Relaxed structures from a DFT study of gaseous Rh(Me-amd)2; name: bis(N,N'-dimethylacetamidinato)rhodium

They can include metastable forms and fragments. An ion may have rearranged or come apart. Learned potentials proposed many of the starting structures.

The neutral form of Rh(Me-amd)2 (8 C, 18 H, 4 N and 1 Rh atoms, doublet), relaxed in ωB97X-D3(BJ):
31
pbc="F F F"
Rh 0.003 0.004 0.011
C 2.639 1.963 -0.152
N 1.888 0.734 -0.209
C 2.401 -0.46 -0.471
C 3.844 -0.769 -0.762
N 1.434 -1.367 -0.44
C 1.645 -2.772 -0.674
H 3.117 2.212 -1.117
H 3.425 1.945 0.625
H 1.954 2.786 0.095
H 3.938 -1.246 -1.75
H 4.465 0.135 -0.748
H 4.236 -1.478 -0.016
H 0.686 -3.3 -0.581
H 2.344 -3.221 0.057
H 2.04 -2.976 -1.687
C -2.661 -1.932 0.171
N -1.882 -0.723 0.232
C -2.396 0.474 0.483
C -3.855 0.732 0.742
N -1.427 1.379 0.459
C -1.61 2.792 0.671
H -3.436 -1.897 -0.619
H -1.996 -2.777 -0.057
H -3.167 -2.157 1.129
H -4.199 0.134 1.601
H -4.453 0.429 -0.131
H -4.05 1.792 0.951
H -2.282 3.251 -0.077
H -0.635 3.292 0.586
H -2.009 3.021 1.677

The cation of Rh(Me-amd)2 (8 C, 18 H, 4 N and 1 Rh atoms, charge +1, singlet), relaxed in ωB97X-D3(BJ):
31
pbc="F F F"
Rh 0.007 0.032 0.003
C 2.658 1.988 -0.163
N 1.891 0.759 -0.208
C 2.388 -0.433 -0.458
C 3.806 -0.804 -0.746
N 1.35 -1.31 -0.409
C 1.5 -2.729 -0.634
H 3.124 2.2 -1.139
H 3.447 1.936 0.604
H 1.986 2.818 0.087
H 3.874 -1.291 -1.732
H 4.462 0.074 -0.739
H 4.166 -1.524 0.005
H 0.524 -3.218 -0.532
H 2.193 -3.174 0.099
H 1.888 -2.929 -1.647
C -2.503 -1.952 0.145
N -1.782 -0.702 0.197
C -2.376 0.492 0.465
C -3.833 0.679 0.732
N -1.428 1.403 0.435
C -1.627 2.819 0.668
H -3.298 -1.918 -0.619
H -1.81 -2.762 -0.109
H -2.967 -2.181 1.119
H -4.142 0.057 1.586
H -4.419 0.357 -0.143
H -4.072 1.727 0.951
H -2.321 3.25 -0.072
H -0.663 3.334 0.577
H -2.025 3.004 1.679

The anion of Rh(Me-amd)2 (8 C, 18 H, 4 N and 1 Rh atoms, charge -1, singlet), relaxed in ωB97X-D3(BJ):
31
pbc="F F F"
Rh 0 0.001 0.004
C 2.661 1.927 -0.294
N 1.853 0.788 -0.619
C 2.353 -0.427 -0.779
C 3.829 -0.763 -0.801
N 1.391 -1.337 -0.845
C 1.67 -2.742 -0.762
H 3.511 2.082 -0.991
H 3.081 1.886 0.736
H 2.037 2.835 -0.343
H 4.041 -1.557 -1.533
H 4.443 0.115 -1.047
H 4.145 -1.133 0.19
H 0.737 -3.305 -0.933
H 2.053 -3.056 0.235
H 2.403 -3.092 -1.52
C -2.68 -1.904 0.279
N -1.854 -0.785 0.629
C -2.352 0.434 0.783
C -3.835 0.738 0.795
N -1.39 1.341 0.848
C -1.644 2.751 0.782
H -3.11 -1.828 -0.745
H -2.071 -2.822 0.299
H -3.528 -2.063 0.98
H -4.389 -0.025 1.362
H -4.227 0.734 -0.237
H -4.044 1.724 1.235
H -1.995 3.086 -0.219
H -0.705 3.294 0.984
H -2.386 3.103 1.529
